Relaxed point defects in CaMg9Si10As20 (P21)

Each is one defect in a periodic cell, named by the atoms that it adds and removes. Nearby atoms may have rearranged, and its site needn't be the most stable one. Unless it was free, the lattice is the bulk crystal's, which may come from another functional.

As in place of one Ca atom (As81Ca3Mg36Si40, charge +2, atomic moments summing to 0.5 μB), relaxed in r2SCAN:
160
Lattice="0 13.1951 0 2.6472 0 15.8804 18.1685 0 0.0055" pbc="T T T"
Mg 7.94 6.603 0.095
As 7.715 9.192 0.134
As 7.686 2.635 0.165
Mg 7.929 13.189 0.188
As 2.918 12.437 0.362
As 2.975 5.885 0.478
Mg 3.214 3.251 0.612
Mg 3.181 9.852 0.613
As 0.779 2.385 0.746
Si 0.756 0.015 0.833
As 0.748 9.021 0.776
Si 0.756 6.673 0.919
As 12.033 2.374 1.519
As 12.01 8.981 1.544
Si 11.839 0.01 1.636
Si 14.188 3.313 1.596
As 13.983 5.677 1.622
Si 11.828 6.618 1.624
Si 14.177 9.901 1.587
As 13.989 12.265 1.626
Si 7.005 3.316 2.319
Si 7.094 9.832 2.315
As 7.168 5.725 2.47
As 4.642 6.601 2.549
As 7.215 12.181 2.494
Ca 4.563 13.131 2.546
As 4.762 2.772 2.661
As 4.755 9.188 2.738
Mg 18.047 3.262 3.031
As 18.245 5.892 3.042
Mg 18.017 9.938 3.045
As 18.258 12.542 3.022
As 15.512 2.613 3.406
Mg 15.692 6.602 3.391
As 15.505 9.213 3.404
Mg 15.7 13.193 3.394
As 10.844 5.872 3.652
As 10.907 12.525 3.705
As 8.546 2.36 3.813
Mg 11.029 3.248 3.763
Mg 11.054 9.904 3.791
As 8.576 8.984 3.893
Si 8.666 13.171 4.047
Si 8.658 6.641 4.094
Si 3.794 3.352 4.705
As 1.639 2.411 4.788
As 3.654 5.788 4.761
Si 1.408 6.664 4.818
As 1.571 9.011 4.816
Si 1.429 0.019 4.855
Si 3.739 9.863 4.859
As 3.544 12.19 5.025
Si 14.788 3.323 5.527
Si 14.785 9.91 5.532
As 14.889 5.69 5.683
Mg 12.414 6.578 5.723
As 14.874 12.278 5.681
Mg 12.434 0.014 5.751
As 12.55 2.63 5.841
As 12.552 9.195 5.85
Mg 7.738 3.265 6.118
As 7.917 5.879 6.189
Mg 7.703 9.931 6.157
As 7.886 12.536 6.188
As 5.175 2.69 6.497
Mg 5.379 0.059 6.581
Mg 5.438 6.611 6.602
As 5.193 9.2 6.569
As 18.666 5.892 6.873
As 18.6 12.548 6.904
Mg 18.77 3.262 7.05
As 16.317 8.991 7.047
As 16.292 2.394 7.051
Mg 18.769 9.933 7.087
Si 16.356 0.027 7.233
Si 16.408 6.624 7.21
As 9.411 2.388 7.913
Si 11.559 3.32 7.876
As 11.401 5.688 7.944
As 9.398 8.991 7.914
Si 11.555 9.909 7.877
As 11.402 12.277 7.946
Si 9.256 0.024 7.997
Si 9.255 6.629 7.997
Si 4.444 3.337 8.666
Si 4.456 9.937 8.697
As 4.486 5.705 8.846
As 4.502 12.308 8.828
Mg 2.024 0.006 8.926
Mg 2.017 6.627 8.926
As 2.234 2.625 9.024
As 2.238 9.238 9.043
Mg 15.389 3.319 9.293
As 15.67 5.914 9.349
Mg 15.393 9.903 9.292
As 15.628 12.509 9.372
As 12.882 2.601 9.696
Mg 13.118 6.584 9.718
As 12.88 9.195 9.7
Mg 13.087 13.18 9.744
As 8.254 5.917 10.018
As 8.255 12.522 10.023
Mg 8.376 3.311 10.11
Mg 8.38 9.914 10.126
As 5.947 2.399 10.194
As 5.945 9.001 10.243
Si 6.022 0.032 10.348
Si 6.028 6.634 10.368
As 17.327 2.322 10.732
As 17.321 8.917 10.76
Si 17.036 0.029 11.13
Si 19.414 3.313 11.07
As 19.203 5.671 11.148
Si 17.051 6.615 11.135
Si 19.405 9.918 11.085
As 19.187 12.273 11.152
Si 12.087 3.309 11.812
Si 12.098 9.897 11.824
As 12.251 5.671 11.999
As 12.234 12.258 12.024
Mg 9.796 6.596 12.057
Mg 9.783 13.188 12.085
As 9.863 2.614 12.155
As 9.869 9.214 12.172
Mg 5.087 3.284 12.482
As 5.295 5.907 12.524
Mg 5.084 9.905 12.52
As 5.288 12.519 12.477
As 2.563 2.596 12.912
Mg 2.763 6.599 12.889
As 2.56 9.206 12.926
Mg 2.751 13.175 12.909
As 16.051 6.022 13.208
As 16.035 12.69 13.22
Ca 16.253 3.067 13.275
Ca 16.265 9.753 13.283
As 13.517 2.368 13.365
As 13.548 8.955 13.365
Si 13.742 0.028 13.541
Si 13.768 6.611 13.529
Si 8.955 3.307 14.216
Si 8.968 9.928 14.231
Si 6.624 0.006 14.287
As 6.801 2.378 14.259
As 8.812 5.674 14.301
Si 6.681 6.634 14.313
As 6.818 8.99 14.286
As 8.792 12.294 14.341
Si 20.098 3.315 15.096
Si 20.058 9.924 15.098
As 20.163 5.687 15.215
As 20.042 12.291 15.205
Mg 17.604 0.001 15.297
Mg 17.65 6.544 15.275
As 17.921 2.595 15.527
As 17.904 9.14 15.529
Mg 12.889 3.284 15.695
As 13.116 5.893 15.702
Mg 12.901 9.9 15.688
As 13.102 12.508 15.716

As in place of one Ca atom (As81Ca3Mg36Si40, charge -2, atomic moments summing to 0.5 μB), loosely relaxed in r2SCAN:
160
Lattice="0 13.1951 0 2.6472 0 15.8804 18.1685 0 0.0055" pbc="T T T"
Mg 7.961 0.052 0.171
As 7.686 2.655 0.197
As 2.762 5.752 0.218
As 7.709 9.159 0.186
As 2.86 12.385 0.325
Mg 7.811 6.524 0.398
As 0.77 2.397 0.704
Mg 3.262 3.195 0.711
Si 0.601 6.597 0.657
As 0.715 8.964 0.66
Mg 3.182 9.748 0.673
Si 0.73 0.026 0.793
As 12.073 2.396 1.545
Si 14.25 3.307 1.636
As 12.061 8.974 1.557
Si 14.221 9.914 1.632
As 14.036 12.281 1.635
Si 11.887 0.025 1.668
As 14.076 5.68 1.717
Si 11.899 6.602 1.69
As 3.968 6.964 2
Si 7.016 3.383 2.379
Si 7.153 9.945 2.354
As 7.388 12.287 2.496
Ca 4.609 12.83 2.534
As 4.818 2.58 2.717
As 6.948 5.726 2.726
As 4.845 9.605 2.709
As 18.41 5.951 2.879
Mg 18.156 3.316 3.033
Mg 18.093 9.883 2.99
As 18.265 12.492 2.973
Mg 15.758 0.019 3.401
As 15.59 2.646 3.458
Mg 15.871 6.592 3.525
As 15.544 9.207 3.45
As 10.96 5.903 3.732
Si 2.3 6.792 3.731
As 10.992 12.534 3.742
As 8.603 2.415 3.849
Mg 11.079 3.289 3.807
Mg 11.051 9.903 3.793
As 8.626 8.933 3.867
Si 8.703 6.551 4.022
Si 8.771 0.056 4.071
As 1.792 8.947 4.591
Si 3.799 3.306 4.729
As 1.622 2.361 4.847
Si 3.828 10.06 4.796
Si 1.364 0.008 4.873
As 3.522 12.344 5.116
As 3.252 5.471 5.401
Si 14.847 3.331 5.603
Si 14.772 9.944 5.56
As 14.885 12.318 5.683
Mg 12.469 0.026 5.799
As 14.886 5.688 5.752
Mg 12.46 6.605 5.778
As 12.596 2.626 5.893
As 12.533 9.229 5.865
Mg 7.719 3.322 6.128
Mg 7.743 9.887 6.124
As 7.956 5.928 6.187
As 7.949 12.512 6.172
Mg 5.392 6.565 6.39
As 5.195 2.635 6.529
As 5.221 9.208 6.51
Mg 5.439 0.059 6.605
As 18.5 6.228 6.792
As 18.562 12.253 6.822
Mg 18.778 9.249 6.916
Mg 18.866 3.669 6.951
As 16.436 2.409 7.068
As 16.187 8.994 7.132
Si 16.43 0.009 7.222
Si 16.32 6.608 7.388
As 9.419 2.402 7.922
Si 11.575 3.332 7.909
As 9.403 8.993 7.949
Si 11.552 9.922 7.904
Si 9.266 0.033 8.002
As 11.42 5.703 7.992
Si 9.26 6.62 8.019
As 11.415 12.291 7.987
Si 4.419 3.342 8.645
Si 4.481 9.914 8.646
Mg 1.991 13.171 8.726
As 4.494 5.723 8.755
Mg 1.932 6.531 8.811
As 4.503 12.29 8.823
As 2.173 2.626 8.954
As 2.276 9.18 8.998
Mg 15.487 3.259 9.342
Mg 15.367 9.997 9.339
As 15.622 12.577 9.373
As 15.499 5.884 9.497
As 12.91 2.621 9.729
As 12.87 9.22 9.746
Mg 13.087 0.009 9.785
Mg 13.024 6.604 9.851
As 8.256 5.915 10.043
As 8.257 12.534 10.03
Mg 8.353 3.304 10.118
Mg 8.348 9.923 10.132
As 5.91 2.401 10.208
As 5.936 8.984 10.232
Si 6.013 0.032 10.339
Si 6.008 6.613 10.304
As 17.329 8.909 10.674
Si 19.386 3.286 11.038
Si 19.411 9.928 10.986
As 19.199 12.296 11.028
As 17.233 2.365 11.088
As 19.155 5.646 11.099
Si 17.014 6.625 11.13
Si 17.028 0.01 11.161
Si 12.038 9.927 11.846
Si 12.098 3.281 11.855
As 12.189 5.645 12.119
Mg 9.743 6.595 12.131
As 12.207 12.284 12.063
Mg 9.743 13.188 12.13
As 9.857 2.613 12.178
As 9.821 9.223 12.188
As 5.291 5.899 12.436
Mg 5.1 3.279 12.511
Mg 5.081 9.889 12.514
As 5.309 12.503 12.466
Mg 2.749 6.604 12.764
Mg 2.755 13.155 12.819
As 2.576 2.573 12.861
As 2.53 9.217 12.856
Ca 16.231 9.494 13.25
As 16.015 12.468 13.181
As 16.016 6.276 13.29
As 13.542 2.33 13.407
As 13.458 8.995 13.412
Ca 16.165 3.4 13.52
Si 13.682 6.659 13.62
Si 13.786 13.175 13.564
Si 6.628 6.604 14.238
As 6.803 2.369 14.3
Si 8.957 3.314 14.252
As 6.798 8.966 14.292
Si 8.957 9.902 14.282
Si 6.608 13.19 14.306
As 8.783 5.683 14.378
As 8.78 12.274 14.39
Si 20.059 3.277 15.031
As 19.979 5.648 14.987
Si 20.056 9.949 15.034
As 20.038 12.311 15.124
Mg 17.565 13.103 15.227
Mg 17.621 6.633 15.375
As 17.894 9.214 15.528
As 17.917 2.492 15.561
Mg 12.865 3.293 15.736
As 13.091 5.917 15.805
Mg 12.874 9.898 15.763
As 13.133 12.509 15.751

As in place of one Mg atom (As81Ca4Mg35Si40, charge +3), relaxed in r2SCAN:
160
Lattice="0 13.1951 0 2.6472 0 15.8804 18.1685 0 0.0055" pbc="T T T"
Mg 8.003 0.089 0.07
As 7.7 2.653 0.189
Mg 7.924 6.55 0.231
As 7.71 9.183 0.179
As 2.934 5.839 0.415
As 2.922 12.526 0.401
Mg 3.167 9.942 0.568
As 0.77 2.4 0.711
Mg 3.238 3.24 0.677
As 0.772 8.976 0.716
Si 0.738 0.042 0.794
Si 0.759 6.606 0.813
As 12.032 2.406 1.535
As 12.021 8.981 1.502
Si 11.892 0.058 1.623
Si 14.198 3.329 1.574
As 14.001 5.689 1.621
Si 11.845 6.61 1.626
Si 14.179 9.908 1.568
As 14.005 12.274 1.591
Si 6.985 3.303 2.359
Si 7.137 9.906 2.353
As 7.746 12.201 2.421
Ca 4.829 12.785 2.516
As 7.186 5.651 2.562
Ca 4.559 6.742 2.568
As 4.779 2.557 2.725
As 4.808 9.632 2.676
Mg 18.086 3.311 2.993
As 18.23 5.921 2.992
Mg 18.076 9.868 3
As 18.247 12.484 2.959
Mg 15.748 0.033 3.262
As 15.536 2.615 3.376
Mg 15.715 6.604 3.386
As 15.502 9.249 3.402
Mg 10.985 3.31 3.718
As 10.934 5.913 3.707
Mg 11.019 9.798 3.748
As 10.873 12.49 3.742
As 8.55 2.447 3.909
As 8.583 8.915 3.886
Si 8.687 6.554 4.08
Si 8.656 0.127 4.206
Si 3.759 3.287 4.743
Si 1.36 0.045 4.796
As 1.58 2.395 4.801
Si 1.407 6.589 4.826
As 1.64 8.96 4.752
Si 3.758 9.988 4.808
As 3.52 5.615 4.985
As 3.484 12.302 5.051
Si 14.845 3.27 5.505
Si 14.731 9.87 5.514
As 14.861 12.317 5.615
As 12.464 0.012 5.738
As 14.837 5.637 5.66
Mg 12.425 6.598 5.736
As 12.508 9.215 5.825
As 12.52 2.566 5.856
Mg 7.707 9.843 6.142
Mg 7.654 3.353 6.172
As 7.885 5.94 6.217
As 7.881 12.479 6.238
As 5.163 2.624 6.525
As 5.188 9.21 6.51
Mg 5.343 0.04 6.623
Mg 5.33 6.588 6.594
As 18.464 12.466 6.788
As 18.561 5.943 6.884
Mg 18.795 3.328 7.047
As 16.257 8.985 7.038
Mg 18.768 9.836 7.002
As 16.287 2.435 7.115
Si 16.319 6.598 7.232
Si 16.311 0.086 7.293
As 9.354 2.419 7.944
As 11.415 5.635 7.923
As 9.401 8.985 7.935
Si 11.555 9.877 7.857
As 11.467 12.339 7.894
Si 9.222 0.073 8.002
Si 11.515 3.265 7.976
Si 9.255 6.594 8.014
Si 4.452 3.311 8.67
Si 4.477 9.91 8.656
Mg 2.013 13.155 8.789
As 4.494 5.677 8.865
Mg 2.017 6.603 8.889
As 4.524 12.273 8.865
As 2.235 2.586 9
As 2.254 9.223 8.981
Mg 15.386 9.889 9.301
Mg 15.376 3.35 9.358
As 15.582 5.942 9.384
As 15.624 12.487 9.391
As 12.858 9.244 9.71
Mg 13.156 0.011 9.839
As 12.881 2.593 9.754
Mg 13.053 6.599 9.758
As 8.33 12.489 10.046
As 8.277 5.919 10.053
As 5.942 2.381 10.226
Mg 8.364 3.316 10.2
As 5.933 8.968 10.222
Mg 8.356 9.873 10.153
Si 6.061 0.02 10.354
Si 6.029 6.604 10.37
As 17.365 8.906 10.652
As 17.303 2.304 10.771
Si 19.41 3.279 11.042
Si 19.44 9.913 11.027
As 19.225 12.271 11.05
Si 17.071 0.002 11.131
As 19.182 5.642 11.109
Si 17.051 6.629 11.104
Si 12.052 9.917 11.848
Si 12.097 3.303 11.88
As 12.229 5.669 12.042
Mg 9.769 6.593 12.14
As 12.212 12.275 12.072
As 9.88 2.604 12.223
As 9.842 9.218 12.204
Mg 9.755 13.187 12.182
Mg 5.081 3.281 12.517
As 5.304 5.894 12.497
Mg 5.087 9.87 12.511
As 5.349 12.485 12.478
Mg 2.79 13.164 12.821
As 2.547 2.58 12.893
Mg 2.762 6.562 12.857
As 2.548 9.18 12.889
As 16.049 6.174 13.219
Ca 16.301 9.562 13.227
As 16.068 12.532 13.168
Ca 16.315 3.272 13.275
As 13.537 8.984 13.345
As 13.622 2.36 13.356
Si 13.831 0.008 13.531
Si 13.742 6.646 13.549
Si 6.625 0.03 14.315
As 6.804 2.391 14.29
Si 8.948 3.328 14.269
Si 6.618 6.587 14.326
As 6.8 8.955 14.289
Si 8.942 9.899 14.28
As 8.788 5.687 14.374
As 8.773 12.262 14.436
Si 20.072 3.315 15.072
Si 20.087 9.922 15.071
As 20.079 12.288 15.125
As 20.072 5.678 15.156
Mg 17.626 13.151 15.215
Mg 17.653 6.587 15.297
As 17.903 2.545 15.522
As 17.922 9.17 15.529
Mg 12.885 3.293 15.669
As 13.11 5.903 15.717
Mg 12.874 9.898 15.674
As 13.145 12.51 15.711

As in place of one Mg atom (As81Ca4Mg35Si40, charge +1), loosely relaxed in r2SCAN:
160
Lattice="0 13.1951 0 2.6472 0 15.8804 18.1685 0 0.0055" pbc="T T T"
As 7.707 9.215 0.089
As 8.062 13.18 0.067
As 7.718 2.561 0.209
Mg 7.942 6.584 0.169
As 2.84 12.475 0.337
As 2.944 5.838 0.441
Mg 3.154 9.907 0.553
As 0.76 2.394 0.744
Mg 3.227 3.24 0.708
As 0.754 8.974 0.729
Si 0.697 0.033 0.825
Si 0.762 6.605 0.841
As 12.036 8.991 1.528
As 12.068 2.401 1.571
Si 14.221 3.33 1.606
As 14.007 5.69 1.626
Si 11.854 6.622 1.644
Si 14.211 9.896 1.591
As 14.095 12.264 1.633
Si 11.982 0.045 1.714
Si 7.134 9.984 2.235
Si 6.994 3.264 2.406
As 7.375 12.396 2.355
As 7.222 5.622 2.474
Ca 4.626 6.768 2.526
Ca 4.541 12.811 2.56
As 4.778 2.551 2.741
As 4.815 9.664 2.652
Mg 18.061 3.294 3.037
As 18.255 5.907 3.02
Mg 18.051 9.876 3.017
As 18.264 12.489 3.011
Mg 15.76 0.006 3.418
As 15.526 2.617 3.425
Mg 15.724 6.588 3.399
As 15.519 9.196 3.413
As 10.927 5.959 3.715
As 11.011 12.499 3.728
Mg 11.085 3.353 3.795
As 8.57 8.987 3.804
Mg 11.057 9.865 3.785
As 8.63 2.423 3.85
Si 8.821 0.079 4.012
Si 8.677 6.597 4.02
As 1.648 8.974 4.749
As 1.618 2.404 4.813
Si 3.792 3.297 4.766
Si 1.43 6.603 4.849
Si 3.773 9.98 4.808
Si 1.386 0.044 4.856
As 3.55 5.632 4.926
As 3.487 12.276 5.151
Si 14.788 3.324 5.544
Si 14.791 9.915 5.532
As 14.879 5.689 5.685
As 14.878 12.281 5.678
Mg 12.464 0.016 5.801
Mg 12.444 6.61 5.774
As 12.55 2.624 5.862
As 12.557 9.217 5.865
Mg 7.72 3.322 6.127
Mg 7.727 9.876 6.106
As 7.92 12.495 6.074
As 7.893 5.935 6.16
As 5.201 2.645 6.543
As 5.203 9.2 6.511
Mg 5.432 0.06 6.575
Mg 5.343 6.573 6.589
As 18.604 5.914 6.894
As 18.56 12.52 6.888
As 16.32 8.995 7.043
Mg 18.797 9.901 6.995
As 16.287 2.394 7.073
Mg 18.765 3.289 7.061
Si 16.337 0.023 7.247
Si 16.373 6.625 7.228
Si 9.235 0.016 7.946
As 9.389 2.385 7.908
Si 11.543 3.316 7.887
As 9.402 8.985 7.904
Si 11.552 9.917 7.887
As 11.393 5.683 7.964
Si 9.245 6.619 7.982
As 11.388 12.283 7.975
Si 4.453 3.326 8.681
Si 4.469 9.922 8.65
As 4.518 12.292 8.789
As 4.483 5.693 8.863
Mg 2.01 6.613 8.905
Mg 2.036 13.186 8.855
As 2.239 2.611 9.025
As 2.243 9.226 8.995
Mg 15.372 3.326 9.305
Mg 15.407 9.903 9.288
As 15.621 5.924 9.367
As 15.589 12.509 9.381
As 12.862 2.598 9.718
As 12.882 9.21 9.71
Mg 13.083 6.593 9.756
Mg 13.056 13.179 9.795
As 8.254 5.915 10.017
As 8.238 12.509 9.98
Mg 8.355 3.304 10.112
Mg 8.359 9.901 10.099
As 5.931 2.386 10.232
As 5.933 8.986 10.223
Si 6.004 0.019 10.331
Si 6.022 6.619 10.363
As 17.314 2.321 10.734
As 17.308 8.915 10.78
Si 19.409 9.898 11.043
Si 17.033 0.023 11.104
Si 19.409 3.304 11.062
As 19.187 5.664 11.131
Si 17.034 6.609 11.133
As 19.177 12.257 11.086
Si 12.067 3.306 11.832
Si 12.094 9.892 11.837
As 12.22 5.668 12.038
Mg 9.757 6.584 12.101
As 12.214 12.255 12.094
Mg 9.741 13.15 12.084
As 9.85 2.573 12.157
As 9.856 9.22 12.156
As 5.216 12.486 12.421
Mg 5.07 3.291 12.511
As 5.301 5.9 12.495
Mg 5.082 9.866 12.513
As 2.547 2.588 12.911
Mg 2.758 6.57 12.887
As 2.552 9.184 12.893
Mg 2.705 13.172 12.858
As 16.031 6.014 13.205
As 16.043 12.695 13.213
Ca 16.26 3.065 13.278
Ca 16.256 9.765 13.292
As 13.507 2.38 13.395
As 13.549 8.947 13.37
Si 13.76 6.6 13.55
Si 13.765 0.046 13.557
Si 6.486 0.009 14.25
Si 8.926 3.228 14.218
Si 8.921 9.919 14.208
As 6.754 2.365 14.31
Si 6.627 6.541 14.334
As 6.808 8.918 14.277
As 8.65 12.292 14.33
As 8.806 5.61 14.354
Si 20.082 3.327 15.091
Si 20.065 9.905 15.071
As 20.072 5.688 15.187
As 20.041 12.274 15.16
Mg 17.618 6.555 15.267
Mg 17.625 13.189 15.28
As 17.918 2.578 15.536
As 17.903 9.143 15.517
Mg 12.932 3.283 15.741
As 13.113 5.898 15.729
Mg 12.902 9.886 15.69
As 13.291 12.497 15.79

As in place of one Mg atom (As81Ca4Mg35Si40, charge +2, atomic moments summing to 0.5 μB), relaxed in r2SCAN:
160
Lattice="0 13.1951 0 2.6472 0 15.8804 18.1685 0 0.0055" pbc="T T T"
Mg 7.982 0.046 0.111
As 7.702 2.629 0.176
Mg 7.926 6.556 0.219
As 7.685 9.181 0.172
As 2.924 5.83 0.407
As 2.899 12.494 0.37
Mg 3.164 9.916 0.57
As 0.763 2.398 0.715
Mg 3.233 3.235 0.666
As 0.762 8.976 0.722
Si 0.73 0.037 0.789
Si 0.756 6.606 0.82
As 12.032 2.401 1.528
As 12.024 8.979 1.505
Si 11.894 0.046 1.608
Si 14.197 3.318 1.575
As 14 5.681 1.622
Si 11.845 6.609 1.635
Si 14.181 9.913 1.578
As 14.019 12.278 1.573
Si 7.008 3.292 2.349
Si 7.108 9.936 2.338
As 7.21 5.64 2.543
Ca 4.587 6.695 2.534
As 7.502 12.26 2.459
Ca 4.674 12.797 2.572
As 4.783 2.576 2.71
As 4.781 9.584 2.669
Mg 18.077 3.306 3.003
As 18.239 5.917 3.003
Mg 18.065 9.873 3.009
As 18.26 12.488 2.964
Mg 15.744 0.019 3.281
As 15.531 2.61 3.385
Mg 15.716 6.605 3.384
As 15.5 9.24 3.409
Mg 11.005 3.307 3.73
As 10.936 5.919 3.714
As 10.922 12.479 3.684
Mg 11.028 9.818 3.755
As 8.571 2.418 3.885
As 8.576 8.941 3.861
Si 8.716 0.082 4.128
Si 8.689 6.574 4.063
Si 3.779 3.292 4.737
Si 1.375 0.043 4.81
As 1.599 2.399 4.795
Si 1.413 6.603 4.838
As 1.624 8.972 4.768
Si 3.753 9.972 4.797
As 3.526 5.624 4.97
As 3.474 12.276 5.131
Si 14.838 3.294 5.514
Si 14.745 9.888 5.527
As 14.891 12.315 5.631
As 14.852 5.663 5.665
Mg 12.432 6.615 5.744
As 12.454 0.005 5.765
As 12.518 9.231 5.844
As 12.54 2.603 5.862
Mg 7.686 3.338 6.148
Mg 7.72 9.857 6.132
As 7.893 5.936 6.199
As 7.932 12.482 6.195
As 5.183 2.631 6.522
As 5.193 9.211 6.5
Mg 5.41 0.046 6.595
Mg 5.342 6.59 6.589
As 18.517 12.486 6.822
As 18.574 5.938 6.891
Mg 18.796 3.321 7.039
Mg 18.769 9.858 7.018
As 16.298 2.417 7.097
As 16.266 8.987 7.051
Si 16.334 6.605 7.238
Si 16.342 0.064 7.283
As 9.376 2.409 7.938
As 11.413 5.662 7.932
As 9.399 8.986 7.939
Si 11.553 9.889 7.881
Si 9.237 0.055 7.998
Si 11.53 3.291 7.956
Si 9.25 6.602 8.008
As 11.455 12.319 7.986
Si 4.483 9.915 8.645
Si 4.454 3.315 8.665
As 4.541 12.281 8.826
Mg 2.041 13.163 8.803
As 4.491 5.682 8.856
Mg 2.017 6.613 8.9
As 2.234 2.595 9.006
As 2.259 9.232 8.993
Mg 15.4 3.33 9.346
Mg 15.38 9.901 9.305
As 15.6 5.933 9.391
As 15.627 12.495 9.386
As 12.89 2.602 9.741
As 12.861 9.226 9.722
Mg 13.063 6.592 9.762
Mg 13.155 0.016 9.852
As 8.267 5.918 10.045
As 8.307 12.503 10.038
Mg 8.354 9.888 10.147
As 5.944 2.385 10.22
Mg 8.371 3.313 10.177
As 5.932 8.977 10.224
Si 6.049 0.02 10.346
Si 6.023 6.612 10.363
As 17.359 8.923 10.658
As 17.295 2.305 10.82
Si 19.408 3.277 11.049
Si 19.439 9.914 11.04
As 19.187 5.643 11.121
Si 17.06 6.644 11.106
As 19.222 12.272 11.058
Si 17.061 13.189 11.135
Si 12.047 9.915 11.844
Si 12.107 3.293 11.872
As 12.23 5.66 12.044
Mg 9.766 6.584 12.132
As 12.207 12.27 12.076
As 9.881 2.609 12.21
As 9.838 9.207 12.191
Mg 9.752 13.19 12.158
Mg 5.09 3.284 12.513
As 5.302 5.898 12.49
Mg 5.087 9.876 12.513
As 5.334 12.491 12.468
Mg 2.784 13.162 12.836
As 2.558 2.579 12.894
Mg 2.763 6.562 12.87
As 2.554 9.178 12.898
As 16.04 6.216 13.222
Ca 16.284 9.524 13.238
As 16.053 12.497 13.16
Ca 16.293 3.323 13.297
As 13.631 2.353 13.352
As 13.509 8.991 13.369
Si 13.821 -0.001 13.531
Si 13.725 6.655 13.554
Si 6.618 0.018 14.302
As 6.806 2.38 14.284
Si 8.952 3.319 14.263
Si 6.612 6.585 14.323
As 6.798 8.95 14.282
Si 8.939 9.902 14.261
As 8.781 5.68 14.372
As 8.771 12.266 14.404
Si 20.067 3.311 15.07
Si 20.081 9.925 15.074
As 20.057 12.29 15.131
As 20.068 5.676 15.167
Mg 17.603 13.146 15.194
Mg 17.653 6.589 15.308
As 17.899 2.542 15.512
As 17.924 9.168 15.539
Mg 12.886 3.282 15.664
As 13.113 5.898 15.719
Mg 12.853 9.901 15.699
As 13.138 12.507 15.709

As in place of one Si atom (As81Ca4Mg36Si39, charge +1), relaxed in r2SCAN:
160
Lattice="0 13.1951 0 2.6472 0 15.8804 18.1685 0 0.0055" pbc="T T T"
As 7.692 2.601 0.161
Mg 7.949 6.588 0.187
As 7.689 9.201 0.167
Mg 7.954 13.189 0.183
As 2.886 12.433 0.324
As 2.909 5.85 0.367
Mg 3.212 3.266 0.635
Mg 3.19 9.852 0.611
As 0.767 2.393 0.726
As 0.757 8.979 0.73
Si 0.738 0.03 0.812
Si 0.745 6.614 0.817
As 12.036 2.378 1.524
As 12.035 8.976 1.523
Si 11.871 0.014 1.641
Si 14.195 3.306 1.59
As 14.01 5.669 1.615
Si 11.861 6.61 1.641
Si 14.194 9.904 1.59
As 14.017 12.267 1.617
Si 7.048 3.31 2.332
Si 7.061 9.929 2.336
As 7.267 5.654 2.509
As 7.267 12.273 2.51
Ca 4.565 6.472 2.589
Ca 4.516 12.941 2.616
As 4.778 2.702 2.695
As 4.769 9.4 2.681
Mg 18.053 3.276 3.023
As 18.255 5.891 2.994
Mg 18.051 9.87 3.023
As 18.27 12.485 2.992
As 15.515 2.605 3.407
Mg 15.721 6.592 3.381
As 15.512 9.208 3.409
Mg 15.727 13.185 3.386
As 10.954 5.912 3.708
As 10.965 12.507 3.704
As 8.595 2.366 3.826
Mg 11.053 3.293 3.767
As 8.59 8.959 3.829
Mg 11.047 9.887 3.766
Si 8.747 0.009 4.026
Si 8.727 6.597 4.041
Si 1.397 0.016 4.847
As 1.617 2.376 4.796
Si 3.768 3.322 4.756
Si 1.397 6.606 4.839
As 1.614 8.97 4.792
Si 3.767 9.911 4.777
As 3.502 5.628 5.103
As 3.487 12.207 5.204
Si 14.785 3.319 5.527
Si 14.78 9.92 5.53
As 14.874 5.687 5.666
As 14.865 12.287 5.671
Mg 12.435 0.008 5.772
As 12.549 2.616 5.85
Mg 12.444 6.611 5.757
As 12.543 9.223 5.852
Mg 7.75 3.309 6.092
Mg 7.741 9.871 6.106
As 7.963 12.486 6.142
As 7.94 5.91 6.167
Mg 5.494 0.067 6.485
As 5.217 2.649 6.5
As 5.21 9.193 6.499
Mg 5.425 6.586 6.58
As 18.565 5.926 6.88
As 18.558 12.519 6.88
Mg 18.768 3.306 7.026
Mg 18.762 9.895 7.025
As 16.294 2.396 7.054
As 16.288 8.993 7.055
Si 16.337 0.029 7.231
Si 16.34 6.625 7.232
Si 9.274 0.037 7.95
As 9.406 2.397 7.902
Si 11.565 3.323 7.877
As 9.408 8.978 7.912
Si 11.556 9.91 7.886
As 11.415 5.688 7.963
Si 9.266 6.614 7.991
As 11.41 12.28 8
Si 4.451 3.332 8.631
Si 4.463 9.894 8.627
As 4.522 12.296 8.692
As 4.515 5.701 8.839
Mg 2.007 0.009 8.858
Mg 2.025 6.6 8.856
As 2.24 2.623 9.007
As 2.238 9.226 9.001
Mg 15.392 3.321 9.293
Mg 15.394 9.917 9.297
As 15.615 5.92 9.375
As 15.62 12.518 9.375
As 12.879 2.609 9.708
As 12.881 9.204 9.71
Mg 13.101 0.004 9.779
Mg 13.087 6.591 9.767
As 8.27 5.93 10.03
As 8.342 12.49 10.005
Mg 8.424 3.323 10.116
Mg 8.375 9.855 10.116
As 5.943 2.483 10.245
As 5.931 9.001 10.217
As 6.025 0.026 10.364
Si 6.035 6.624 10.355
As 17.318 2.331 10.758
As 17.319 8.932 10.765
Si 17.048 0.026 11.118
Si 19.411 3.318 11.05
As 19.199 5.678 11.098
Si 17.044 6.626 11.116
Si 19.418 9.907 11.051
As 19.204 12.268 11.097
Si 12.097 3.306 11.831
Si 12.092 9.901 11.83
As 12.233 5.665 12.042
As 12.243 12.26 12.043
Mg 9.809 0.012 12.133
Mg 9.782 6.595 12.113
As 9.869 2.62 12.176
As 9.864 9.219 12.173
As 5.304 5.927 12.481
Mg 5.088 9.833 12.522
Mg 5.059 3.319 12.563
As 5.261 12.48 12.558
Mg 2.698 0 12.892
As 2.547 2.602 12.902
Mg 2.751 6.576 12.874
As 2.554 9.193 12.903
As 16.042 6.063 13.198
As 16.047 12.651 13.198
Ca 16.254 3.124 13.291
Ca 16.245 9.71 13.298
As 13.533 2.362 13.38
As 13.522 8.96 13.384
Si 13.759 6.619 13.549
Si 13.767 0.021 13.552
Si 8.966 3.321 14.243
Si 8.961 9.908 14.243
Si 6.655 0.032 14.316
As 6.812 2.386 14.276
Si 6.631 6.601 14.306
As 6.816 8.964 14.282
As 8.793 5.684 14.356
As 8.798 12.278 14.35
Si 20.066 3.323 15.085
Si 20.069 9.913 15.084
As 20.055 5.686 15.168
As 20.041 12.278 15.182
Mg 17.612 6.566 15.274
Mg 17.604 13.166 15.275
As 17.91 2.554 15.526
As 17.911 9.15 15.527
Mg 12.875 3.292 15.709
As 13.126 5.9 15.722
Mg 12.873 9.89 15.712
As 13.133 12.498 15.724
